Relaxed structures from a DFT study of W on Si's site in SiC (P63mc)

They can include metastable forms and reference structures, such as a clean host or a free molecule. Learned potentials proposed many of the starting structures, and made any amorphous part.

A periodic cell (C200Si199W, charge +2), relaxed in HSE06:
400
Lattice="15.3638 0 0 -7.6819 13.3055 0 0 0 20.1123" pbc="T T T"
C 3.072 0 1.885
C 6.145 0 1.885
C 1.537 2.661 1.885
C 4.609 2.661 1.885
C 7.681 2.661 1.885
C 10.753 2.653 1.882
C 13.829 2.653 1.882
C -3.073 5.322 1.906
C 0.008 5.325 1.882
C 3.074 5.324 1.883
C 6.143 5.324 1.883
C 9.21 5.325 1.882
C -1.53 7.989 1.882
C 1.538 7.985 1.884
C 4.609 7.984 1.884
C 7.68 7.985 1.884
C 10.748 7.989 1.882
C -3.073 10.646 1.885
C 0.002 10.646 1.883
C 3.073 10.644 1.884
C 6.145 10.644 1.884
C 9.216 10.646 1.883
C 1.536 13.304 1.883
C 4.609 13.304 1.884
C 7.681 13.304 1.883
Si 0.009 1.766 2.507
Si 3.075 1.773 2.511
Si 6.142 1.773 2.511
Si 9.209 1.766 2.507
Si 12.291 1.764 2.505
Si -1.511 4.42 2.455
Si 1.548 4.432 2.507
Si 4.609 4.434 2.51
Si 7.67 4.432 2.507
Si 10.728 4.42 2.455
Si -3.073 7.126 2.455
Si 0.009 7.102 2.505
Si 3.076 7.097 2.511
Si 6.142 7.097 2.511
Si 9.209 7.102 2.505
Si -4.613 9.77 2.507
Si -1.534 9.77 2.507
Si 1.538 9.76 2.511
Si 4.609 9.758 2.512
Si 7.679 9.76 2.511
Si -6.145 12.419 2.51
Si -3.073 12.422 2.511
Si -0.001 12.419 2.51
Si 3.071 12.415 2.511
Si 6.146 12.415 2.511
C 0.011 1.763 4.403
C 3.074 1.773 4.405
C 6.143 1.773 4.405
C 9.207 1.763 4.403
C 12.291 1.767 4.404
C -1.461 4.392 4.386
C 1.551 4.431 4.403
C 4.609 4.433 4.404
C 7.666 4.431 4.403
C 10.679 4.392 4.387
C 0.006 7.1 4.404
C 3.075 7.096 4.405
C 6.143 7.096 4.405
C 9.212 7.1 4.404
C -3.073 7.183 4.387
C -4.614 9.773 4.403
C -1.533 9.773 4.403
C 1.537 9.76 4.405
C 4.609 9.758 4.406
C 7.681 9.76 4.405
C -6.144 12.42 4.404
C -3.073 12.421 4.405
C -0.003 12.42 4.404
C 3.071 12.417 4.405
C 6.147 12.417 4.405
Si 3.074 0.001 5.029
Si 6.144 0.001 5.029
Si 10.74 2.594 5.044
Si 13.841 2.594 5.044
Si 1.546 2.655 5.031
Si 4.609 2.66 5.029
Si 7.671 2.655 5.032
W -3.073 5.322 4.966
Si 0.065 5.344 5.044
Si 3.086 5.326 5.031
Si 6.132 5.326 5.031
Si 9.153 5.344 5.045
Si -1.486 8.029 5.044
Si 1.553 7.993 5.031
Si 4.609 7.987 5.03
Si 7.665 7.993 5.031
Si 10.703 8.029 5.044
Si 3.075 10.643 5.03
Si 6.142 10.643 5.03
Si -3.073 10.657 5.031
Si 0.009 10.654 5.031
Si 9.208 10.654 5.031
Si 1.532 13.292 5.031
Si 4.609 13.286 5.031
Si 7.685 13.292 5.031
C 3.073 0.001 6.913
C 6.145 0 6.913
C -1.532 2.655 6.916
C 1.537 2.661 6.913
C 4.609 2.661 6.913
C 7.68 2.66 6.913
C 10.75 2.655 6.916
C -3.073 5.323 6.921
C 0.008 5.322 6.916
C 3.075 5.322 6.914
C 6.142 5.322 6.914
C 9.21 5.322 6.916
C -4.613 7.991 6.916
C -1.533 7.991 6.916
C 1.538 7.985 6.915
C 4.609 7.984 6.914
C 7.68 7.985 6.915
C -6.147 10.647 6.914
C -3.073 10.646 6.913
C 0.001 10.647 6.914
C 3.072 10.645 6.914
C 6.145 10.645 6.914
C -7.681 13.304 6.914
C 1.534 13.304 6.914
C 4.609 13.304 6.915
Si 1.539 0.884 7.548
Si 4.609 0.887 7.546
Si 7.679 0.884 7.548
Si 3.076 3.547 7.548
Si 6.141 3.547 7.548
Si 4.609 6.212 7.549
Si 3.077 8.873 7.548
Si 6.141 8.873 7.548
Si -4.611 11.535 7.548
Si -1.536 11.535 7.548
Si 1.538 11.531 7.549
Si 4.609 11.527 7.548
Si 7.68 11.53 7.549
Si 10.751 0.87 7.554
Si 13.83 0.87 7.554
Si 0.01 3.542 7.552
Si 9.207 3.542 7.552
Si 12.291 3.495 7.562
Si -1.491 6.236 7.562
Si 1.553 6.215 7.554
Si 7.665 6.215 7.554
Si 10.708 6.236 7.562
Si -3.073 8.883 7.552
Si 0.013 8.882 7.554
Si 9.205 8.882 7.554
C 1.536 0.887 9.435
C 4.609 0.887 9.435
C 7.682 0.887 9.435
C 10.754 0.886 9.437
C 13.827 0.886 9.437
C 0 3.548 9.435
C 3.073 3.549 9.435
C 6.145 3.549 9.435
C 9.217 3.548 9.435
C 12.291 3.548 9.433
C -1.536 6.21 9.433
C 1.537 6.21 9.437
C 4.609 6.21 9.436
C 7.68 6.21 9.437
C 10.754 6.21 9.433
C -3.073 8.871 9.435
C 0.001 8.871 9.437
C 3.073 8.871 9.436
C 6.145 8.871 9.436
C 9.217 8.871 9.437
C -4.61 11.532 9.435
C -1.537 11.532 9.435
C 1.536 11.531 9.436
C 4.609 11.531 9.436
C 7.681 11.531 9.436
Si 3.073 0.001 10.06
Si 6.144 0.001 10.06
Si -1.531 2.657 10.063
Si 1.54 2.659 10.061
Si 4.609 2.66 10.06
Si 7.678 2.659 10.061
Si 10.748 2.657 10.063
Si -3.073 5.322 10.061
Si 0.007 5.32 10.063
Si 3.075 5.321 10.062
Si 6.142 5.321 10.062
Si 9.211 5.319 10.063
Si -4.61 7.991 10.063
Si -1.536 7.991 10.063
Si 1.539 7.985 10.063
Si 4.609 7.984 10.061
Si 7.679 7.985 10.063
Si -6.146 10.648 10.062
Si -3.073 10.649 10.061
Si 0 10.648 10.062
Si 3.073 10.644 10.061
Si 6.145 10.644 10.061
Si -7.68 13.304 10.062
Si 1.533 13.304 10.062
Si 4.609 13.302 10.063
C 0 0 11.943
C 3.072 0 11.943
C 6.145 0 11.943
C 9.218 0 11.943
C 12.291 0 11.944
C -1.537 2.662 11.942
C 1.536 2.661 11.943
C 4.609 2.661 11.943
C 7.682 2.662 11.943
C 10.755 2.662 11.942
C -3.073 5.322 11.939
C -0.001 5.323 11.942
C 3.072 5.322 11.943
C 6.145 5.322 11.943
C 9.219 5.323 11.942
C -4.609 7.983 11.942
C -1.537 7.983 11.942
C 1.536 7.984 11.944
C 4.609 7.984 11.943
C 7.681 7.984 11.944
C -6.146 10.645 11.943
C -3.073 10.644 11.943
C 0 10.645 11.943
C 3.072 10.645 11.943
C 6.145 10.645 11.943
Si 0.001 1.773 12.573
Si 3.073 1.774 12.573
Si 6.144 1.774 12.573
Si 9.217 1.773 12.573
Si 12.291 1.773 12.573
Si -1.536 4.435 12.573
Si 1.538 4.435 12.573
Si 4.609 4.435 12.573
Si 7.68 4.435 12.573
Si 10.754 4.435 12.573
Si -3.073 7.097 12.573
Si 0.001 7.097 12.573
Si 3.073 7.097 12.574
Si 6.144 7.097 12.574
Si 9.217 7.097 12.573
Si -4.61 9.759 12.573
Si -1.537 9.759 12.573
Si 1.537 9.758 12.574
Si 4.609 9.758 12.573
Si 7.681 9.758 12.574
Si -6.145 12.419 12.573
Si -3.073 12.42 12.573
Si -0.001 12.419 12.573
Si 3.072 12.418 12.574
Si 6.146 12.418 12.574
C -0.001 1.775 14.463
C 3.072 1.774 14.463
C 6.145 1.774 14.463
C 9.218 1.775 14.463
C 12.291 1.774 14.463
C -1.537 4.436 14.462
C 1.536 4.436 14.463
C 4.609 4.435 14.463
C 7.682 4.436 14.463
C 10.755 4.436 14.462
C -3.073 7.096 14.462
C 0 7.096 14.463
C 3.072 7.096 14.463
C 6.145 7.096 14.463
C 9.218 7.096 14.463
C -4.609 9.757 14.463
C -1.537 9.757 14.463
C 1.536 9.758 14.463
C 4.609 9.758 14.463
C 7.682 9.758 14.463
C -6.146 12.419 14.463
C -3.073 12.419 14.463
C -0.001 12.419 14.463
C 3.072 12.419 14.463
C 6.145 12.419 14.463
Si 0 0 15.083
Si 3.073 0 15.083
Si 6.145 0 15.083
Si 9.218 0 15.083
Si 12.291 -0.001 15.083
Si -1.537 2.661 15.082
Si 1.537 2.661 15.083
Si 4.609 2.661 15.083
Si 7.681 2.661 15.083
Si 10.754 2.661 15.082
Si -3.073 5.322 15.082
Si 0 5.323 15.082
Si 3.073 5.323 15.083
Si 6.145 5.323 15.083
Si 9.217 5.323 15.082
Si -4.61 7.984 15.082
Si -1.536 7.984 15.082
Si 1.537 7.984 15.083
Si 4.609 7.984 15.083
Si 7.681 7.984 15.083
Si -6.146 10.645 15.083
Si -3.073 10.645 15.083
Si 0 10.645 15.083
Si 3.073 10.644 15.083
Si 6.145 10.644 15.083
C 0 0 16.97
C 3.073 0 16.97
C 6.145 0 16.97
C 9.218 0 16.97
C 12.291 0 16.97
C -1.537 2.661 16.971
C 1.536 2.661 16.97
C 4.609 2.661 16.97
C 7.681 2.661 16.97
C 10.754 2.661 16.971
C -3.073 5.322 16.971
C 0 5.322 16.971
C 3.073 5.322 16.97
C 6.145 5.322 16.97
C 9.218 5.322 16.971
C -4.61 7.984 16.971
C -1.537 7.984 16.971
C 1.536 7.984 16.97
C 4.609 7.984 16.97
C 7.681 7.984 16.97
C -6.146 10.645 16.97
C -3.073 10.645 16.97
C 0 10.645 16.97
C 3.072 10.645 16.97
C 6.145 10.645 16.97
Si 1.537 0.887 17.595
Si 4.609 0.887 17.596
Si 7.681 0.887 17.595
Si 10.754 0.885 17.593
Si 13.827 0.885 17.593
Si 0.001 3.547 17.593
Si 3.073 3.548 17.595
Si 6.145 3.548 17.595
Si 9.216 3.547 17.593
Si 12.291 3.548 17.592
Si -1.536 6.21 17.592
Si 1.538 6.21 17.593
Si 4.609 6.21 17.595
Si 7.68 6.21 17.593
Si 10.754 6.21 17.592
Si -3.073 8.872 17.593
Si 0.001 8.872 17.593
Si 3.073 8.871 17.595
Si 6.144 8.871 17.595
Si 9.216 8.872 17.593
Si -4.61 11.532 17.595
Si -1.537 11.532 17.595
Si 1.536 11.531 17.595
Si 4.609 11.531 17.595
Si 7.681 11.531 17.595
C 1.536 0.887 19.49
C 4.609 0.887 19.49
C 7.682 0.887 19.49
C 10.754 0.885 19.489
C 13.827 0.885 19.489
C 0 3.548 19.49
C 3.073 3.549 19.49
C 6.145 3.549 19.49
C 9.217 3.548 19.49
C 12.291 3.548 19.493
C -1.536 6.21 19.493
C 1.538 6.211 19.489
C 4.609 6.21 19.489
C 7.68 6.211 19.489
C 10.754 6.21 19.493
C -3.073 8.871 19.49
C 0.002 8.872 19.489
C 3.073 8.871 19.489
C 6.145 8.871 19.489
C 9.216 8.872 19.489
C -4.61 11.532 19.49
C -1.536 11.532 19.49
C 1.537 11.531 19.489
C 4.609 11.531 19.49
C 7.681 11.531 19.489
Si 3.073 0.001 20.107
Si 6.144 0.001 20.108
Si -1.534 2.656 20.096
Si 1.539 2.66 20.106
Si 4.609 2.66 20.107
Si 7.678 2.66 20.106
Si 10.751 2.656 20.096
Si -3.073 5.322 20.092
Si 0.006 5.323 20.096
Si 3.075 5.322 20.106
Si 6.143 5.322 20.106
Si 9.211 5.323 20.096
Si -4.613 7.989 20.096
Si -1.533 7.989 20.096
Si 1.539 7.985 20.105
Si 4.609 7.984 20.107
Si 7.679 7.985 20.105
Si -6.147 10.647 20.106
Si -3.073 10.648 20.106
Si 0.001 10.647 20.106
Si 3.073 10.644 20.107
Si 6.145 10.644 20.107
Si -7.681 13.304 20.106
Si 1.534 13.304 20.106
Si 4.609 13.302 20.105

A periodic cell (C200Si199W, charge +1, net moment 1 μB), relaxed in HSE06:
400
Lattice="15.3638 0 0 -7.6819 13.3055 0 0 0 20.1123" pbc="T T T"
C 3.072 -0.001 1.885
C 6.145 -0.001 1.885
C 10.751 2.645 1.872
C 13.83 2.645 1.873
C 1.537 2.659 1.884
C 4.609 2.66 1.884
C 7.681 2.659 1.884
C 0.011 5.325 1.873
C 3.075 5.322 1.882
C 6.143 5.322 1.882
C 9.207 5.325 1.872
C 12.291 5.319 1.92
C -1.532 7.988 1.884
C 1.537 7.983 1.884
C 4.609 7.982 1.884
C 7.681 7.983 1.884
C 10.749 7.988 1.884
C -3.073 10.645 1.887
C 0.002 10.644 1.883
C 3.073 10.642 1.884
C 6.145 10.642 1.884
C 9.216 10.644 1.883
C 1.536 13.3 1.881
C 4.609 13.301 1.882
C 7.682 13.3 1.881
Si 0.006 1.763 2.508
Si 3.074 1.772 2.512
Si 6.143 1.772 2.512
Si 9.212 1.763 2.508
Si 12.291 1.764 2.506
Si -1.502 4.412 2.469
Si 1.545 4.432 2.507
Si 4.609 4.434 2.511
Si 7.673 4.432 2.507
Si 10.72 4.412 2.469
Si -3.073 7.126 2.483
Si 0.005 7.097 2.508
Si 3.074 7.095 2.512
Si 6.143 7.095 2.512
Si 9.213 7.097 2.508
Si -4.613 9.767 2.512
Si -1.533 9.767 2.512
Si 1.537 9.757 2.512
Si 4.609 9.755 2.512
Si 7.68 9.757 2.512
Si -6.146 12.417 2.511
Si -3.073 12.421 2.513
Si -0.001 12.417 2.511
Si 3.072 12.414 2.511
Si 6.146 12.414 2.511
C 0.014 1.751 4.402
C 3.075 1.773 4.405
C 6.143 1.773 4.405
C 9.204 1.751 4.402
C 12.291 1.761 4.404
C -1.444 4.357 4.359
C 1.551 4.431 4.402
C 4.609 4.433 4.404
C 7.667 4.431 4.402
C 10.662 4.357 4.358
C 0.001 7.095 4.404
C 3.074 7.095 4.405
C 6.143 7.095 4.405
C 9.216 7.095 4.404
C -3.073 7.234 4.396
C -4.62 9.784 4.406
C -1.527 9.784 4.406
C 1.536 9.757 4.406
C 4.609 9.755 4.405
C 7.681 9.757 4.406
C -6.144 12.42 4.404
C -3.073 12.423 4.406
C -0.002 12.42 4.404
C 3.071 12.412 4.405
C 6.146 12.412 4.405
W -3.073 5.336 4.946
Si 3.073 0.001 5.028
Si 6.145 0.001 5.028
Si 10.735 2.603 5.037
Si 13.846 2.603 5.037
Si 1.542 2.655 5.028
Si 4.609 2.66 5.027
Si 7.676 2.655 5.028
Si 0.041 5.327 5.035
Si 3.082 5.323 5.029
Si 6.136 5.323 5.029
Si 9.177 5.327 5.035
Si -1.495 8.033 5.043
Si 1.546 7.987 5.029
Si 4.609 7.984 5.028
Si 7.672 7.987 5.029
Si 10.712 8.033 5.043
Si 3.074 10.641 5.029
Si 6.143 10.641 5.029
Si -3.073 10.657 5.031
Si 0.009 10.656 5.031
Si 9.208 10.656 5.031
Si 1.532 13.291 5.029
Si 4.609 13.289 5.028
Si 7.685 13.291 5.029
C -0.001 -0.001 6.915
C 3.072 0.001 6.913
C 6.146 0.001 6.913
C 9.219 0 6.915
C -1.535 2.659 6.915
C 1.536 2.661 6.912
C 4.609 2.661 6.913
C 7.682 2.661 6.912
C 10.753 2.659 6.915
C 0.004 5.322 6.913
C 3.075 5.322 6.914
C 6.143 5.322 6.914
C 9.213 5.322 6.913
C -1.529 7.994 6.921
C 1.537 7.984 6.915
C 4.609 7.983 6.914
C 7.68 7.984 6.915
C 10.747 7.994 6.921
C -6.149 10.649 6.916
C -3.073 10.648 6.915
C 0.003 10.649 6.916
C 3.073 10.644 6.914
C 6.145 10.644 6.914
C 4.609 13.304 6.914
C -3.073 5.351 6.955
Si 1.536 0.886 7.545
Si 4.609 0.888 7.544
Si 7.681 0.886 7.545
Si 10.754 0.879 7.549
Si 13.828 0.879 7.55
Si 0.005 3.546 7.547
Si 3.074 3.548 7.544
Si 6.144 3.548 7.544
Si 9.213 3.546 7.546
Si 12.291 3.53 7.549
Si 1.545 6.212 7.548
Si 4.609 6.211 7.546
Si 7.672 6.212 7.548
Si -3.073 8.88 7.55
Si 3.075 8.872 7.546
Si 6.143 8.872 7.546
Si -4.611 11.535 7.546
Si -1.535 11.535 7.546
Si 1.539 11.533 7.548
Si 4.609 11.529 7.546
Si 7.679 11.533 7.548
Si -1.507 6.228 7.564
Si 10.725 6.228 7.564
Si 0.009 8.881 7.552
Si 9.208 8.881 7.552
C 1.536 0.889 9.435
C 4.609 0.888 9.434
C 7.682 0.889 9.435
C 10.755 0.889 9.437
C 13.827 0.888 9.437
C 3.072 3.549 9.434
C 6.145 3.549 9.434
C 0 3.551 9.434
C 9.218 3.551 9.434
C 12.291 3.553 9.433
C -1.531 6.217 9.445
C 1.537 6.211 9.436
C 4.609 6.21 9.435
C 7.68 6.211 9.436
C 10.748 6.217 9.445
C -3.073 8.872 9.438
C 0.003 8.875 9.439
C 3.073 8.872 9.436
C 6.145 8.872 9.436
C 9.215 8.875 9.439
C -4.61 11.533 9.436
C -1.536 11.533 9.436
C 1.537 11.534 9.437
C 4.609 11.533 9.436
C 7.68 11.534 9.437
Si 0 0.001 10.059
Si 3.073 0.002 10.058
Si 6.145 0.002 10.058
Si 9.217 0.001 10.059
Si 12.291 0 10.06
Si -1.534 2.662 10.059
Si 1.538 2.662 10.058
Si 4.609 2.662 10.057
Si 7.68 2.662 10.058
Si 10.752 2.662 10.059
Si -3.073 5.329 10.059
Si 0.005 5.323 10.063
Si 3.074 5.322 10.059
Si 6.144 5.322 10.059
Si 9.213 5.323 10.063
Si -4.612 7.992 10.064
Si -1.534 7.992 10.064
Si 1.538 7.986 10.06
Si 4.609 7.984 10.059
Si 7.679 7.986 10.06
Si -6.147 10.649 10.06
Si -3.073 10.649 10.059
Si 0.001 10.649 10.06
Si 3.073 10.645 10.059
Si 6.145 10.645 10.059
C 0 0.002 11.943
C 3.072 0.001 11.942
C 6.145 0.001 11.942
C 9.218 0.002 11.943
C 12.291 0.001 11.943
C -1.537 2.663 11.941
C 1.536 2.662 11.942
C 4.609 2.662 11.942
C 7.682 2.662 11.942
C 10.755 2.663 11.941
C -3.073 5.325 11.941
C 0 5.323 11.945
C 3.072 5.323 11.943
C 6.145 5.323 11.943
C 9.217 5.323 11.945
C -4.61 7.986 11.946
C -1.536 7.986 11.946
C 1.536 7.984 11.944
C 4.609 7.984 11.943
C 7.681 7.984 11.944
C -6.146 10.646 11.944
C -3.073 10.646 11.944
C 0 10.646 11.944
C 3.073 10.645 11.943
C 6.145 10.645 11.943
Si 0 1.775 12.571
Si 3.073 1.775 12.571
Si 6.145 1.775 12.571
Si 9.218 1.775 12.571
Si 12.291 1.775 12.571
Si -1.537 4.437 12.572
Si 1.537 4.436 12.573
Si 4.609 4.436 12.571
Si 7.68 4.436 12.573
Si 10.754 4.437 12.572
Si -3.073 7.099 12.573
Si 0 7.098 12.573
Si 3.073 7.097 12.572
Si 6.145 7.097 12.572
Si 9.217 7.098 12.573
Si -4.61 9.761 12.574
Si -1.537 9.761 12.574
Si 1.536 9.759 12.572
Si 4.609 9.758 12.572
Si 7.681 9.759 12.572
Si -6.146 12.42 12.572
Si -3.073 12.421 12.572
Si -0.001 12.42 12.572
Si 3.072 12.419 12.572
Si 6.145 12.419 12.572
C -0.001 1.775 14.462
C 3.072 1.775 14.462
C 6.145 1.775 14.462
C 9.218 1.775 14.462
C 12.291 1.775 14.462
C -1.537 4.436 14.463
C 1.536 4.436 14.463
C 4.609 4.435 14.462
C 7.682 4.436 14.463
C 10.755 4.436 14.463
C -3.073 7.097 14.464
C 0 7.097 14.464
C 3.072 7.097 14.463
C 6.145 7.097 14.463
C 9.218 7.097 14.464
C -4.609 9.758 14.464
C -1.537 9.758 14.464
C 1.536 9.758 14.463
C 4.609 9.758 14.462
C 7.682 9.758 14.463
C -6.146 12.419 14.463
C -3.073 12.419 14.463
C -0.001 12.419 14.463
C 3.072 12.419 14.462
C 6.145 12.419 14.462
Si 0 0 15.082
Si 3.073 0.001 15.083
Si 6.145 0.001 15.083
Si 9.218 0 15.082
Si 12.291 0 15.081
Si -1.537 2.661 15.083
Si 1.536 2.661 15.083
Si 4.609 2.661 15.083
Si 7.681 2.661 15.083
Si 10.755 2.661 15.083
Si -3.073 5.323 15.083
Si 0 5.323 15.083
Si 3.073 5.322 15.083
Si 6.145 5.322 15.083
Si 9.218 5.323 15.083
Si -4.61 7.984 15.084
Si -1.537 7.984 15.084
Si 1.537 7.984 15.083
Si 4.609 7.984 15.083
Si 7.681 7.984 15.083
Si -6.146 10.645 15.083
Si -3.073 10.646 15.084
Si 0 10.645 15.083
Si 3.073 10.645 15.083
Si 6.145 10.645 15.083
C 0 -0.001 16.968
C 3.073 0 16.97
C 6.145 0 16.97
C 9.217 -0.001 16.968
C 12.291 -0.001 16.967
C -1.537 2.661 16.97
C 1.536 2.66 16.969
C 4.609 2.661 16.969
C 7.681 2.661 16.969
C 10.755 2.661 16.97
C -3.073 5.322 16.971
C -0.001 5.322 16.971
C 3.073 5.322 16.968
C 6.145 5.322 16.968
C 9.218 5.322 16.971
C -4.609 7.983 16.971
C -1.537 7.983 16.971
C 1.536 7.984 16.969
C 4.609 7.983 16.969
C 7.681 7.984 16.969
C -6.146 10.644 16.97
C -3.073 10.645 16.97
C -0.001 10.644 16.97
C 3.072 10.644 16.969
C 6.145 10.644 16.969
Si 1.536 0.886 17.596
Si 4.609 0.887 17.597
Si 7.681 0.886 17.596
Si 10.754 0.884 17.593
Si 13.827 0.884 17.593
Si 0.001 3.547 17.594
Si 3.073 3.548 17.596
Si 6.145 3.548 17.596
Si 9.217 3.547 17.594
Si 12.291 3.548 17.596
Si -1.537 6.209 17.596
Si 1.538 6.21 17.594
Si 4.609 6.209 17.595
Si 7.68 6.21 17.594
Si 10.755 6.209 17.596
Si -3.073 8.872 17.596
Si 0.001 8.871 17.595
Si 3.073 8.87 17.596
Si 6.145 8.87 17.596
Si 9.217 8.871 17.595
Si -4.61 11.532 17.597
Si -1.537 11.532 17.597
Si 1.536 11.531 17.596
Si 4.609 11.53 17.595
Si 7.681 11.531 17.596
C 1.536 0.886 19.489
C 4.609 0.886 19.49
C 7.682 0.886 19.489
C 10.755 0.882 19.485
C 13.827 0.882 19.485
C 0 3.547 19.487
C 3.073 3.547 19.489
C 6.145 3.547 19.489
C 9.217 3.547 19.487
C 12.291 3.548 19.494
C -1.537 6.209 19.495
C 1.539 6.21 19.485
C 4.609 6.209 19.488
C 7.679 6.21 19.485
C 10.755 6.209 19.495
C -3.073 8.871 19.491
C 0.001 8.87 19.489
C 3.073 8.869 19.489
C 6.145 8.869 19.489
C 9.216 8.87 19.489
C -4.61 11.531 19.49
C -1.537 11.531 19.49
C 1.537 11.529 19.488
C 4.609 11.529 19.488
C 7.681 11.529 19.488
Si 3.073 0 20.109
Si 6.145 0 20.109
Si 1.538 2.659 20.107
Si 4.609 2.66 20.109
Si 7.68 2.659 20.107
Si 10.752 2.652 20.098
Si 13.83 2.652 20.098
Si -3.073 5.322 20.109
Si 0.007 5.323 20.098
Si 3.074 5.321 20.107
Si 6.143 5.321 20.107
Si 9.211 5.323 20.098
Si -4.612 7.987 20.103
Si -1.534 7.987 20.103
Si 1.538 7.983 20.107
Si 4.609 7.982 20.108
Si 7.679 7.983 20.107
Si -6.147 10.645 20.108
Si -3.073 10.646 20.109
Si 0.001 10.645 20.108
Si 3.073 10.643 20.108
Si 6.145 10.643 20.108
Si 1.535 13.302 20.106
Si 4.609 13.301 20.106
Si 7.682 13.302 20.106
